Relaxed point defects in Li6Nb2O7 (P-1)

Each is one defect in a periodic cell, named by the atoms that it adds and removes. Nearby atoms may have rearranged, and its site needn't be the most stable one. Unless it was free, the lattice is the bulk crystal's, which may come from another functional.

One interstitial H atom (HLi12Nb4O14, net moment 1 μB), relaxed in r2SCAN with the lattice free:
31
Lattice="-3.2676 -0.1013 5.6128 -0.7519 5.1532 -5.6298 -6.2502 -5.0622 -0.0236" pbc="T T T"
Li -5.256 0.627 -4.532
Li -1.726 4.474 -3.816
O -3.349 1.312 -3.619
Li -4.202 2.995 -3.126
H -6.052 0.044 -2.856
Li -1.652 2.155 -2.562
O -2.504 3.838 -2.07
Li -4.128 0.676 -1.872
O -6.087 -2.491 -1.339
O -4.991 2.61 -1.317
Li -6.848 -0.539 -1.181
O -7.576 1.259 -0.794
O -2.423 1.278 -0.84
Nb -4.266 -1.861 -0.395
Nb -3.161 3.224 -0.4
O -5.095 -0.001 -0.024
Nb -7.086 -3.205 0.312
Nb -5.96 1.825 0.324
O -7.796 -1.272 0.695
O -2.678 -1.281 0.781
Li -3.296 0.594 0.881
O -4.13 2.439 1.241
O -5.265 -2.575 1.256
Li -6.258 -0.774 1.734
O -7.823 -3.813 1.945
Li -8.636 -1.96 2.488
Li -5.983 -3.207 3.042
O -6.797 -1.353 3.585
Li -8.362 -4.392 3.797
Li -5.073 -0.698 4.673
O -3.274 -0.103 5.578

One Nb vacancy (Li42Nb13O49, net moment 1 μB), relaxed in r2SCAN:
104
Lattice="9.1496 -5.0351 0.0753 19.5901 -9.9854 -11.0051 8.2421 5.1475 5.7592" pbc="T T T"
O 21.933 -11.27 -10.157
O 24.519 -12.585 -9.684
Li 23.529 -10.66 -9.212
O 17.849 -8.829 -9.078
O 23.246 -8.746 -8.955
Li 26.158 -12.212 -8.548
Li 24.724 -7.658 -7.863
Li 20.237 -7.605 -7.822
O 23.134 -11.179 -7.357
O 28.332 -11.079 -7.3
Li 27.906 -9.156 -7.063
Li 22.751 -9.027 -7.142
O 16.615 -7.258 -6.748
O 21.638 -7.443 -6.565
O 26.928 -7.354 -6.558
Li 24.784 -10.563 -6.338
Li 30.133 -10.612 -6.202
O 24.412 -8.693 -6.103
O 29.443 -8.597 -6.053
O 19.137 -8.533 -6.128
Li 23.362 -6.516 -6.044
Nb 18.301 -6.696 -5.838
Nb 28.627 -6.615 -5.633
O 12.391 -4.961 -5.42
O 26.773 -9.95 -5.309
O 31.781 -9.855 -5.224
O 27.785 -4.866 -5.226
Nb 15.501 -8.157 -5.108
Nb 25.798 -8.016 -5.011
Nb 20.972 -8.211 -4.937
Nb 31.056 -8.116 -4.92
O 19.923 -6.324 -4.66
O 14.802 -6.194 -4.653
Li 9.083 -4.291 -4.597
O 25.131 -6.316 -4.55
Li 24.45 -4.441 -4.529
Li 14.327 -4.327 -4.503
Li 19.364 -4.295 -4.479
O 17.331 -7.508 -4.177
O 27.659 -7.546 -4.01
O 22.447 -7.674 -3.886
Li 11.126 -5.692 -3.718
Li 16.365 -5.684 -3.666
Li 21.487 -5.627 -3.603
Li 26.616 -5.557 -3.533
O 10.737 -3.776 -3.496
O 16.02 -3.736 -3.431
O 21.091 -3.664 -3.334
Li 24.113 -7.162 -2.99
Li 13.907 -7.137 -3.005
Li 19.246 -7.093 -2.876
Li 29.284 -7.099 -2.822
Li 7.607 -2.824 -2.394
Li 17.638 -2.843 -2.36
Li 22.712 -2.792 -2.31
Li 12.633 -2.814 -2.225
O 15.875 -6.197 -1.862
O 20.847 -6.21 -1.816
O 26.298 -6.085 -1.694
Li 10.297 -4.238 -1.671
Li 15.433 -4.239 -1.567
Li 20.585 -4.266 -1.484
Li 25.827 -4.162 -1.433
O 9.23 -2.419 -1.192
O 14.454 -2.333 -1.174
O 19.639 -2.29 -1.03
Li 12.517 -5.566 -0.746
Li 17.687 -5.542 -0.693
Li 22.883 -5.481 -0.664
O 11.856 -3.731 -0.664
O 17.036 -3.69 -0.651
Li 27.93 -5.436 -0.58
O 22.21 -3.635 -0.61
Nb 5.993 -1.81 -0.333
Nb 16.303 -1.719 -0.187
Nb 11.134 -1.791 -0.142
Nb 21.483 -1.72 -0.087
O 14.288 -4.976 0.089
O 24.643 -4.813 0.173
O 10.276 0.106 0.186
Nb 8.221 -3.142 0.441
Nb 13.405 -3.058 0.522
Nb 18.569 -3.016 0.552
O 12.781 -1.083 0.803
O 7.505 -1.197 0.943
Li 6.844 0.663 0.938
O 17.851 -1.067 1.025
Li 1.778 0.64 0.964
Li 12.06 0.674 1.065
O 10.055 -2.584 1.353
O 15.312 -2.491 1.41
O 20.451 -2.419 1.545
Li 9.107 -0.579 1.843
Li 14.222 -0.591 1.953
O 8.763 1.387 2.148
O 13.827 1.409 2.136
Li 16.841 -2.07 2.634
Li 10.494 2.241 3.21
O 14.03 -1.012 3.673
O 18.972 -1.066 3.86
Li 13.483 0.682 3.941
O 12.358 2.778 4.508
Li 15.401 -0.548 4.746
O 14.927 1.393 4.969

Zr in place of one Nb atom (Li36Nb11O42Zr, charge +1), loosely relaxed in r2SCAN:
90
Lattice="5.9273 -5.0996 5.6165 7.2183 -5.0148 -5.5392 2.3148 10.2471 0.1428" pbc="T T T"
O 8.413 0.103 -5.403
O 8.223 -2.546 -4.188
O 9.373 2.532 -4.127
Li 7.198 -0.668 -3.7
Li 8.344 4.5 -3.712
O 5.571 -3.825 -3.561
O 6.863 1.296 -3.426
Li 4.88 -2.084 -3.03
Li 10.099 -2.005 -2.974
Li 5.984 2.973 -3.023
Li 11.231 3.124 -2.884
Li 7.592 -2.852 -2.373
Li 8.701 2.267 -2.317
O 10.759 -6.218 -1.917
O 6.736 -1.171 -1.922
O 11.885 -1.084 -1.941
O 7.866 3.948 -1.903
Li 10.326 -4.295 -1.626
Li 6.291 0.775 -1.625
Li 11.509 0.83 -1.634
Li 7.475 5.886 -1.589
O 4.148 -2.399 -1.277
O 9.275 -2.371 -1.223
O 5.289 2.697 -1.211
O 10.453 2.782 -1.139
Li 7.396 -5.604 -0.849
Li 12.462 -5.621 -0.81
O 6.73 -3.8 -0.777
Li 3.412 -0.541 -0.841
Li 8.404 -0.496 -0.831
Li 13.637 -0.536 -0.755
O 2.74 1.268 -0.764
Li 4.552 4.564 -0.781
O 7.884 1.338 -0.704
O 3.898 6.397 -0.707
O 11.98 -3.638 -0.582
O 13.034 1.367 -0.632
Nb 10.007 -6.906 -0.272
Nb 6.016 -1.846 -0.266
Zr 11.005 -1.669 -0.263
Nb 2.021 3.205 -0.272
Nb 3.204 8.379 -0.263
Nb 7.163 3.307 -0.237
O 9.164 -5.006 0.079
O 5.164 0.054 0.082
O 10.294 0.15 0.133
O 6.308 5.187 0.126
O 15.446 0.109 0.223
Nb 12.28 -8.236 0.439
Nb 4.322 1.922 0.442
Nb 8.272 -3.153 0.487
Nb 9.436 2.03 0.49
Nb 5.462 7.08 0.477
Nb 13.607 -3.242 0.563
O 11.578 -6.254 0.928
Li 5.748 -4.466 0.917
O 12.738 -1.338 0.892
O 2.415 -1.207 0.852
O 7.578 -1.167 0.923
Li 1.751 0.597 0.924
O 3.603 3.888 0.897
Li 10.929 -4.386 1.021
Li 6.933 0.67 0.998
O 8.715 3.972 0.989
Li 12.118 0.725 1.082
Li 3.092 5.731 1.067
O 4.999 -2.592 1.35
O 6.185 2.519 1.407
O 10.124 -2.573 1.46
O 11.315 2.587 1.481
Li 7.994 -5.745 1.786
Li 4.006 -0.657 1.798
Li 5.191 4.459 1.847
Li 9.114 -0.613 1.897
O 7.534 -3.811 2.105
O 3.626 1.288 2.116
O 4.728 6.424 2.132
O 8.775 1.337 2.158
Li 6.802 -2.082 2.605
Li 7.924 3.007 2.623
Li 4.289 -2.933 3.116
Li 9.45 -2.875 3.21
Li 10.582 2.212 3.223
Li 5.479 2.25 3.216
O 8.593 -1.187 3.681
O 9.825 3.935 3.724
Li 7.065 -4.366 3.905
Li 8.292 0.764 3.928
O 6.065 -2.452 4.353
O 7.266 2.621 4.418
